Relaxed crystal structures

MgHfZn2 (P63/mmc), relaxed in r2SCAN:
{"group": "P6_3/mmc", "cell": {"a": 4.5, "c": 7.983}, "sites": [["Mg", "2a", 0, 0, 0], ["Hf", "2c", "1/3", "2/3", 0.25], ["Zn", "4f", "1/3", "2/3", 0.5958]]}

MgHfZn2 (Fm-3m), relaxed in r2SCAN:
{"group": "Fm-3m", "cell": {"a": 6.494}, "sites": [["Mg", "4a", 0, 0, 0], ["Hf", "4b", 0.5, 0.5, 0.5], ["Zn", "8c", 0.25, 0.25, 0.25]]}

MgHfZn2 (P4/mmm), relaxed in r2SCAN:
{"group": "P4/mmm", "cell": {"a": 3.158, "c": 13.946}, "sites": [["Zn", "1a", 0, 0, 0], ["Hf", "2h", 0.5, 0.5, 0.1293], ["Zn", "2g", 0, 0, 0.2554], ["Mg", "2h", 0.5, 0.5, 0.3777], ["Zn", "1b", 0, 0, 0.5]]}

MgHfZn2 (P3m1), relaxed in r2SCAN:
{"group": "P3m1", "cell": {"a": 5.298, "c": 8.477}, "sites": [["Mg", "1a", 0, 0, 0], ["Mg", "1a", 0, 0, 0.5012], ["Hf", "1b", "1/3", "2/3", 0.074], ["Hf", "1b", "1/3", "2/3", 0.4293], ["Hf", "1c", "2/3", "1/3", 0.5662], ["Mg", "1c", "2/3", "1/3", 0.9446], ["Zn", "3d", 0.8263, 0.1737, 0.2529], ["Zn", "3d", 0.176, 0.824, 0.745]]}

MgHfZn2 (P3), relaxed in r2SCAN:
{"group": "P3", "cell": {"a": 5.233, "c": 17.74}, "sites": [["Zn", "3d", 0.499, 0.5046, 0], ["Hf", "1a", 0, 0, 0.0857], ["Zn", "1c", "2/3", "1/3", 0.1149], ["Hf", "1b", "1/3", "2/3", 0.1427], ["Zn", "3d", 0.8338, 0.1661, 0.2321], ["Hf", "1b", "1/3", "2/3", 0.317], ["Zn", "1a", 0, 0, 0.3507], ["Hf", "1c", "2/3", "1/3", 0.3802], ["Zn", "3d", 0.1684, 0.8299, 0.4649], ["Hf", "1c", "2/3", "1/3", 0.5617], ["Zn", "1a", 0, 0, 0.5916], ["Hf", "1b", "1/3", "2/3", 0.5978], ["Mg", "3d", 0.6937, 0.6659, 0.7264], ["Mg", "1b", "1/3", "2/3", 0.8597], ["Mg", "1c", "2/3", "1/3", 0.8683], ["Mg", "1a", 0, 0, 0.9051]]}

MgHfZn2 (R3m), relaxed in r2SCAN:
{"group": "R3m", "cell": {"a": 5.137, "c": 45.963}, "sites": [["Zn", "9b", 0.5015, 0.4985, 0], ["Hf", "3a", 0, 0, 0.0362], ["Zn", "3a", 0, 0, 0.3797], ["Hf", "3a", 0, 0, 0.7232], ["Zn", "9b", 0.1645, 0.8355, 0.093], ["Hf", "3a", 0, 0, 0.789], ["Hf", "3a", 0, 0, 0.1525], ["Hf", "3a", 0, 0, 0.4844], ["Mg", "3a", 0, 0, 0.8486], ["Zn", "9b", 0.167, 0.833, 0.2108], ["Mg", "3a", 0, 0, 0.9099], ["Mg", "3a", 0, 0, 0.2731], ["Mg", "3a", 0, 0, 0.6035], ["Mg", "3a", 0, 0, 0.971]]}

MgHfZn2 (P3), relaxed in r2SCAN:
{"group": "P3", "cell": {"a": 5.207, "c": 56.636}, "sites": [["Zn", "3d", 0.4955, 0.5008, 0], ["Hf", "1a", 0, 0, 0.0276], ["Zn", "1c", "2/3", "1/3", 0.0362], ["Hf", "1b", "1/3", "2/3", 0.0455], ["Zn", "3d", 0.8335, 0.1665, 0.0732], ["Hf", "1b", "1/3", "2/3", 0.1009], ["Zn", "1a", 0, 0, 0.1102], ["Hf", "1c", "2/3", "1/3", 0.1192], ["Zn", "3d", 0.1666, 0.8333, 0.1471], ["Hf", "1c", "2/3", "1/3", 0.1746], ["Zn", "1b", "1/3", "2/3", 0.1839], ["Hf", "1a", 0, 0, 0.1933], ["Zn", "3d", 0.5, 0.5, 0.2208], ["Hf", "1a", 0, 0, 0.2485], ["Zn", "1c", "2/3", "1/3", 0.2577], ["Hf", "1b", "1/3", "2/3", 0.267], ["Zn", "3d", 0.8333, 0.1667, 0.2947], ["Hf", "1b", "1/3", "2/3", 0.3222], ["Zn", "1a", 0, 0, 0.3315], ["Hf", "1c", "2/3", "1/3", 0.3408], ["Zn", "3d", 0.1666, 0.8333, 0.3684], ["Hf", "1c", "2/3", "1/3", 0.3961], ["Zn", "1b", "1/3", "2/3", 0.4053], ["Hf", "1a", 0, 0, 0.4146], ["Zn", "3d", 0.4999, 0.5001, 0.4422], ["Hf", "1a", 0, 0, 0.4698], ["Zn", "1c", "2/3", "1/3", 0.4792], ["Hf", "1b", "1/3", "2/3", 0.4885], ["Zn", "3d", 0.8339, 0.1661, 0.516], ["Hf", "1b", "1/3", "2/3", 0.5437], ["Zn", "1a", 0, 0, 0.5535], ["Hf", "1c", "2/3", "1/3", 0.5613], ["Zn", "3d", 0.169, 0.8309, 0.5906], ["Hf", "1c", "2/3", "1/3", 0.6137], ["Hf", "1a", 0, 0, 0.6375], ["Hf", "1b", "1/3", "2/3", 0.6378], ["Mg", "1c", "2/3", "1/3", 0.6625], ["Zn", "3d", 0.1685, 0.8355, 0.6832], ["Mg", "1c", "2/3", "1/3", 0.7168], ["Mg", "1a", 0, 0, 0.7266], ["Mg", "1b", "1/3", "2/3", 0.7265], ["Mg", "3d", 0.337, 0.0033, 0.7714], ["Mg", "3d", 0.6666, -0.0002, 0.8184], ["Mg", "3d", 0.3336, 0, 0.8649], ["Mg", "3d", 0.6709, 0.0004, 0.9121], ["Mg", "1b", "1/3", "2/3", 0.9563], ["Mg", "1c", "2/3", "1/3", 0.9569], ["Mg", "1a", 0, 0, 0.9716]]}

MgHfZn2 (R3m), relaxed in r2SCAN:
{"group": "R3m", "cell": {"a": 5.142, "c": 158.293}, "sites": [["Zn", "9b", 0.5023, 0.4977, 0], ["Hf", "3a", 0, 0, 0.0101], ["Zn", "3a", 0, 0, 0.3465], ["Hf", "3a", 0, 0, 0.6831], ["Zn", "9b", 0.1667, 0.8333, 0.0265], ["Hf", "3a", 0, 0, 0.7032], ["Zn", "3a", 0, 0, 0.0399], ["Hf", "3a", 0, 0, 0.3765], ["Zn", "9b", 0.8333, 0.1667, 0.0532], ["Hf", "3a", 0, 0, 0.3964], ["Zn", "3a", 0, 0, 0.7331], ["Hf", "3a", 0, 0, 0.0698], ["Zn", "9b", 0.5, 0.5, 0.0798], ["Hf", "3a", 0, 0, 0.0897], ["Zn", "3a", 0, 0, 0.4264], ["Hf", "3a", 0, 0, 0.7631], ["Zn", "9b", 0.1667, 0.8333, 0.1064], ["Hf", "3a", 0, 0, 0.783], ["Zn", "3a", 0, 0, 0.1197], ["Hf", "3a", 0, 0, 0.4563], ["Zn", "9b", 0.8334, 0.1666, 0.133], ["Hf", "3a", 0, 0, 0.4763], ["Zn", "3a", 0, 0, 0.8129], ["Hf", "3a", 0, 0, 0.1496], ["Zn", "9b", 0.4996, 0.5004, 0.1596], ["Hf", "3a", 0, 0, 0.1695], ["Zn", "3a", 0, 0, 0.5064], ["Hf", "3a", 0, 0, 0.8426], ["Zn", "9b", 0.1643, 0.8357, 0.1864], ["Hf", "3a", 0, 0, 0.8615], ["Hf", "3a", 0, 0, 0.2036], ["Hf", "3a", 0, 0, 0.5366], ["Mg", "3a", 0, 0, 0.8788], ["Zn", "9b", 0.1664, 0.8336, 0.2203], ["Mg", "3a", 0, 0, 0.8969], ["Mg", "3a", 0, 0, 0.9152], ["Mg", "3a", 0, 0, 0.9341], ["Mg", "3a", 0, 0, 0.9533], ["Mg", "3a", 0, 0, 0.9724], ["Mg", "3a", 0, 0, 0.991], ["Mg", "3a", 0, 0, 0.2393], ["Mg", "3a", 0, 0, 0.2601], ["Mg", "3a", 0, 0, 0.2797], ["Mg", "3a", 0, 0, 0.2989], ["Mg", "3a", 0, 0, 0.3178], ["Mg", "3a", 0, 0, 0.5694], ["Mg", "3a", 0, 0, 0.5884], ["Mg", "3a", 0, 0, 0.6076], ["Mg", "3a", 0, 0, 0.6272], ["Mg", "3a", 0, 0, 0.6475]]}

MgHfZn2 (R-3m), relaxed in r2SCAN:
{"group": "R-3m", "cell": {"a": 5.133, "c": 188.158}, "sites": [["Hf", "6c", 0, 0, 0.3332], ["Hf", "6c", 0, 0, 0.0073], ["Zn", "18h", 0.4977, 0.5023, 0.0144], ["Hf", "6c", 0, 0, 0.0233], ["Zn", "6c", 0, 0, 0.6923], ["Hf", "6c", 0, 0, 0.3619], ["Zn", "18h", 0.8329, 0.1671, 0.037], ["Hf", "6c", 0, 0, 0.3787], ["Zn", "6c", 0, 0, 0.0482], ["Hf", "6c", 0, 0, 0.7177], ["Zn", "18h", 0.1667, 0.8333, 0.0594], ["Hf", "6c", 0, 0, 0.7345], ["Zn", "6c", 0, 0, 0.4039], ["Hf", "6c", 0, 0, 0.0734], ["Zn", "18h", 0.5001, 0.4999, 0.0818], ["Hf", "6c", 0, 0, 0.0903], ["Zn", "6c", 0, 0, 0.7598], ["Hf", "6c", 0, 0, 0.4289], ["Zn", "18h", 0.8359, 0.1641, 0.1042], ["Mg", "6c", 0, 0, 0.4449], ["Zn", "6c", 0, 0, 0.7831], ["Mg", "6c", 0, 0, 0.1192], ["Mg", "6c", 0, 0, 0.4602], ["Mg", "6c", 0, 0, 0.7977], ["Mg", "6c", 0, 0, 0.1365], ["Mg", "6c", 0, 0, 0.4758], ["Mg", "6c", 0, 0, 0.8142], ["Mg", "6c", 0, 0, 0.153], ["Mg", "6c", 0, 0, 0.4919], ["Mg", "6c", 0, 0, 0.8306]]}

HfZn2 (P6/mmm), relaxed in r2SCAN:
{"group": "P6/mmm", "cell": {"a": 4.264, "c": 3.142}, "sites": [["Hf", "1a", 0, 0, 0], ["Zn", "2d", "1/3", "2/3", 0.5]]}

MgHfZn2 (Cmcm), relaxed in r2SCAN:
{"group": "Cmcm", "cell": {"a": 3.105, "b": 42.101, "c": 4.37}, "sites": [["Hf", "4c", 0, 0.0447, 0.25], ["Hf", "4c", 0, 0.8701, 0.25], ["Zn", "4c", 0, 0.4859, 0.25], ["Zn", "4c", 0, 0.4275, 0.25], ["Zn", "4c", 0, 0.6023, 0.25], ["Zn", "4c", 0, 0.6612, 0.25], ["Mg", "4c", 0, 0.3042, 0.25], ["Mg", "4c", 0, 0.2289, 0.25]]}

HfZn2 (P63/mmc), relaxed in r2SCAN:
{"group": "P6_3/mmc", "cell": {"a": 4.223, "c": 6.431}, "sites": [["Hf", "2b", 0, 0, 0.25], ["Zn", "4f", "1/3", "2/3", 0.0304]]}

MgHfZn2 (Cmcm), relaxed in r2SCAN:
{"group": "Cmcm", "cell": {"a": 3.137, "b": 43.732, "c": 4.195}, "sites": [["Hf", "4c", 0, 0.0435, 0.25], ["Hf", "4c", 0, 0.8754, 0.25], ["Zn", "4c", 0, 0.4862, 0.25], ["Zn", "4c", 0, 0.43, 0.25], ["Zn", "4c", 0, 0.5998, 0.25], ["Zn", "4c", 0, 0.6596, 0.25], ["Mg", "4c", 0, 0.8066, 0.25], ["Mg", "4c", 0, 0.7319, 0.25]]}

MgHfZn2 (Cmcm), relaxed in r2SCAN:
{"group": "Cmcm", "cell": {"a": 3.145, "b": 212.403, "c": 4.293}, "sites": [["Hf", "4c", 0, 0.0087, 0.25], ["Hf", "4c", 0, 0.974, 0.25], ["Hf", "4c", 0, 0.0434, 0.25], ["Hf", "4c", 0, 0.9392, 0.25], ["Hf", "4c", 0, 0.0781, 0.25], ["Hf", "4c", 0, 0.9045, 0.25], ["Hf", "4c", 0, 0.1128, 0.25], ["Hf", "4c", 0, 0.8698, 0.25], ["Hf", "4c", 0, 0.1477, 0.25], ["Hf", "4c", 0, 0.8353, 0.25], ["Zn", "4c", 0, 0.4971, 0.25], ["Zn", "4c", 0, 0.4855, 0.25], ["Zn", "4c", 0, 0.5202, 0.25], ["Zn", "4c", 0, 0.5318, 0.25], ["Zn", "4c", 0, 0.4624, 0.25], ["Zn", "4c", 0, 0.4508, 0.25], ["Zn", "4c", 0, 0.555, 0.25], ["Zn", "4c", 0, 0.5665, 0.25], ["Zn", "4c", 0, 0.4277, 0.25], ["Zn", "4c", 0, 0.4161, 0.25], ["Zn", "4c", 0, 0.5897, 0.25], ["Zn", "4c", 0, 0.6013, 0.25], ["Zn", "4c", 0, 0.393, 0.25], ["Zn", "4c", 0, 0.3814, 0.25], ["Zn", "4c", 0, 0.6244, 0.25], ["Zn", "4c", 0, 0.636, 0.25], ["Zn", "4c", 0, 0.3583, 0.25], ["Zn", "4c", 0, 0.3467, 0.25], ["Zn", "4c", 0, 0.6591, 0.25], ["Zn", "4c", 0, 0.6708, 0.25], ["Mg", "4c", 0, 0.3222, 0.25], ["Mg", "4c", 0, 0.1843, 0.25], ["Mg", "4c", 0, 0.3077, 0.25], ["Mg", "4c", 0, 0.2, 0.25], ["Mg", "4c", 0, 0.2923, 0.25], ["Mg", "4c", 0, 0.2153, 0.25], ["Mg", "4c", 0, 0.277, 0.25], ["Mg", "4c", 0, 0.2307, 0.25], ["Mg", "4c", 0, 0.2616, 0.25], ["Mg", "4c", 0, 0.2461, 0.25]]}

MgHfZn2 (P3m1), relaxed in r2SCAN:
{"group": "P3m1", "cell": {"a": 5.14, "c": 59.108}, "sites": [["Zn", "3d", 0.4984, 0.5016, 0], ["Hf", "1a", 0, 0, 0.0274], ["Zn", "1c", "2/3", "1/3", 0.0354], ["Hf", "1b", "1/3", "2/3", 0.0448], ["Zn", "3d", 0.8334, 0.1666, 0.0714], ["Hf", "1b", "1/3", "2/3", 0.0982], ["Zn", "1a", 0, 0, 0.1071], ["Hf", "1c", "2/3", "1/3", 0.1158], ["Zn", "3d", 0.1666, 0.8334, 0.1427], ["Hf", "1c", "2/3", "1/3", 0.1694], ["Zn", "1b", "1/3", "2/3", 0.1783], ["Hf", "1a", 0, 0, 0.1873], ["Zn", "3d", 0.5, 0.5, 0.2139], ["Hf", "1a", 0, 0, 0.2407], ["Zn", "1c", "2/3", "1/3", 0.2496], ["Hf", "1b", "1/3", "2/3", 0.2585], ["Zn", "3d", 0.8333, 0.1667, 0.2852], ["Hf", "1b", "1/3", "2/3", 0.3119], ["Zn", "1a", 0, 0, 0.3209], ["Hf", "1c", "2/3", "1/3", 0.3298], ["Zn", "3d", 0.1667, 0.8333, 0.3565], ["Hf", "1c", "2/3", "1/3", 0.3832], ["Zn", "1b", "1/3", "2/3", 0.3922], ["Hf", "1a", 0, 0, 0.4011], ["Zn", "3d", 0.5, 0.5, 0.4278], ["Hf", "1a", 0, 0, 0.4545], ["Zn", "1c", "2/3", "1/3", 0.4634], ["Hf", "1b", "1/3", "2/3", 0.4724], ["Zn", "3d", 0.8337, 0.1663, 0.4991], ["Hf", "1b", "1/3", "2/3", 0.5257], ["Zn", "1a", 0, 0, 0.5352], ["Hf", "1c", "2/3", "1/3", 0.5428], ["Zn", "3d", 0.1689, 0.8311, 0.5709], ["Hf", "1c", "2/3", "1/3", 0.5936], ["Hf", "1a", 0, 0, 0.6165], ["Hf", "1b", "1/3", "2/3", 0.6165], ["Mg", "1c", "2/3", "1/3", 0.64], ["Zn", "3d", 0.1661, 0.8339, 0.6617], ["Mg", "1c", "2/3", "1/3", 0.6884], ["Mg", "1b", "1/3", "2/3", 0.704], ["Mg", "1a", 0, 0, 0.713], ["Mg", "1c", "2/3", "1/3", 0.7375], ["Mg", "1b", "1/3", "2/3", 0.7548], ["Mg", "1a", 0, 0, 0.769], ["Mg", "1c", "2/3", "1/3", 0.7883], ["Mg", "1b", "1/3", "2/3", 0.8057], ["Mg", "1a", 0, 0, 0.8222], ["Mg", "1c", "2/3", "1/3", 0.8406], ["Mg", "1b", "1/3", "2/3", 0.8566], ["Mg", "1a", 0, 0, 0.8746], ["Mg", "1c", "2/3", "1/3", 0.8939], ["Mg", "1b", "1/3", "2/3", 0.9071], ["Mg", "1a", 0, 0, 0.9259], ["Mg", "1c", "2/3", "1/3", 0.9498], ["Mg", "1b", "1/3", "2/3", 0.9574], ["Mg", "1a", 0, 0, 0.9759]]}

MgHfZn2 (Pmm2), relaxed in r2SCAN:
{"group": "Pmm2", "cell": {"a": 3.164, "b": 4.265, "c": 106.471}, "sites": [["Hf", "1a", 0, 0, 0], ["Hf", "1d", 0.5, 0.5, 0.0163], ["Zn", "1a", 0, 0, 0.0269], ["Zn", "1b", 0, 0.5, 0.0395], ["Hf", "1c", 0.5, 0, 0.0507], ["Zn", "1b", 0, 0.5, 0.0626], ["Zn", "1a", 0, 0, 0.074], ["Hf", "1d", 0.5, 0.5, 0.0857], ["Zn", "1a", 0, 0, 0.0971], ["Zn", "1b", 0, 0.5, 0.1086], ["Hf", "1c", 0.5, 0, 0.1202], ["Zn", "1b", 0, 0.5, 0.1317], ["Zn", "1a", 0, 0, 0.1432], ["Hf", "1d", 0.5, 0.5, 0.1548], ["Zn", "1a", 0, 0, 0.1663], ["Zn", "1b", 0, 0.5, 0.1778], ["Hf", "1c", 0.5, 0, 0.1893], ["Zn", "1b", 0, 0.5, 0.2009], ["Zn", "1a", 0, 0, 0.2124], ["Hf", "1d", 0.5, 0.5, 0.2239], ["Zn", "1a", 0, 0, 0.2355], ["Zn", "1b", 0, 0.5, 0.247], ["Hf", "1c", 0.5, 0, 0.2585], ["Zn", "1b", 0, 0.5, 0.2701], ["Zn", "1a", 0, 0, 0.2816], ["Hf", "1d", 0.5, 0.5, 0.2931], ["Zn", "1a", 0, 0, 0.3046], ["Zn", "1b", 0, 0.5, 0.3162], ["Hf", "1c", 0.5, 0, 0.3277], ["Zn", "1b", 0, 0.5, 0.3392], ["Zn", "1a", 0, 0, 0.3508], ["Hf", "1d", 0.5, 0.5, 0.3623], ["Zn", "1a", 0, 0, 0.3738], ["Zn", "1b", 0, 0.5, 0.3854], ["Hf", "1c", 0.5, 0, 0.3969], ["Zn", "1b", 0, 0.5, 0.4084], ["Zn", "1a", 0, 0, 0.4199], ["Hf", "1d", 0.5, 0.5, 0.4315], ["Zn", "1a", 0, 0, 0.443], ["Zn", "1b", 0, 0.5, 0.4545], ["Hf", "1c", 0.5, 0, 0.4661], ["Zn", "1b", 0, 0.5, 0.4776], ["Zn", "1a", 0, 0, 0.4891], ["Hf", "1d", 0.5, 0.5, 0.5007], ["Zn", "1a", 0, 0, 0.5122], ["Zn", "1b", 0, 0.5, 0.5237], ["Hf", "1c", 0.5, 0, 0.5353], ["Zn", "1b", 0, 0.5, 0.5468], ["Zn", "1a", 0, 0, 0.5583], ["Hf", "1d", 0.5, 0.5, 0.5698], ["Zn", "1a", 0, 0, 0.5814], ["Zn", "1b", 0, 0.5, 0.5929], ["Hf", "1c", 0.5, 0, 0.6046], ["Zn", "1b", 0, 0.5, 0.6159], ["Zn", "1a", 0, 0, 0.6274], ["Hf", "1d", 0.5, 0.5, 0.6388], ["Zn", "1a", 0, 0, 0.6504], ["Zn", "1b", 0, 0.5, 0.6625], ["Mg", "1c", 0.5, 0, 0.6724], ["Mg", "1b", 0, 0.5, 0.6888], ["Mg", "1c", 0.5, 0, 0.7041], ["Mg", "1b", 0, 0.5, 0.7194], ["Mg", "1c", 0.5, 0, 0.7348], ["Mg", "1b", 0, 0.5, 0.7501], ["Mg", "1c", 0.5, 0, 0.7655], ["Mg", "1b", 0, 0.5, 0.7809], ["Mg", "1c", 0.5, 0, 0.7963], ["Mg", "1b", 0, 0.5, 0.8118], ["Mg", "1c", 0.5, 0, 0.8272], ["Mg", "1b", 0, 0.5, 0.8426], ["Mg", "1c", 0.5, 0, 0.8581], ["Mg", "1b", 0, 0.5, 0.8735], ["Mg", "1c", 0.5, 0, 0.8889], ["Mg", "1b", 0, 0.5, 0.9042], ["Mg", "1c", 0.5, 0, 0.9196], ["Mg", "1b", 0, 0.5, 0.9349], ["Mg", "1c", 0.5, 0, 0.9502], ["Mg", "1b", 0, 0.5, 0.9668], ["Zn", "1c", 0.5, 0, 0.9764], ["Zn", "1d", 0.5, 0.5, 0.9896]]}

MgHfZn2 (Pmmn), relaxed in PBEsol:
{"group": "Pmmn", "origin": 2, "cell": {"a": 3.22, "b": 4.19, "c": 10.473}, "sites": [["Hf", "2a", 0.25, 0.25, 0.0835], ["Zn", "2a", 0.25, 0.25, 0.8149], ["Zn", "2b", 0.25, 0.75, 0.6819], ["Mg", "2b", 0.25, 0.75, 0.4117]]}

MgHfZn2 (I4/mmm), relaxed in r2SCAN:
{"group": "I4/mmm", "cell": {"a": 6.299, "c": 6.967}, "sites": [["Mg", "4e", 0, 0, 0.2132], ["Hf", "4d", 0, 0.5, 0.25], ["Zn", "8h", 0.2763, 0.2763, 0]]}

MgHfZn2 (P4/mmm), relaxed in r2SCAN:
{"group": "P4/mmm", "cell": {"a": 4.494, "c": 3.439}, "sites": [["Mg", "1b", 0, 0, 0.5], ["Hf", "1d", 0.5, 0.5, 0.5], ["Zn", "2f", 0, 0.5, 0]]}

MgHfZn2 (I4/mmm), relaxed in PBEsol:
{"group": "I4/mmm", "cell": {"a": 6.266, "c": 6.931}, "sites": [["Mg", "4e", 0, 0, 0.2146], ["Hf", "4d", 0, 0.5, 0.25], ["Zn", "8h", 0.2754, 0.2754, 0]]}
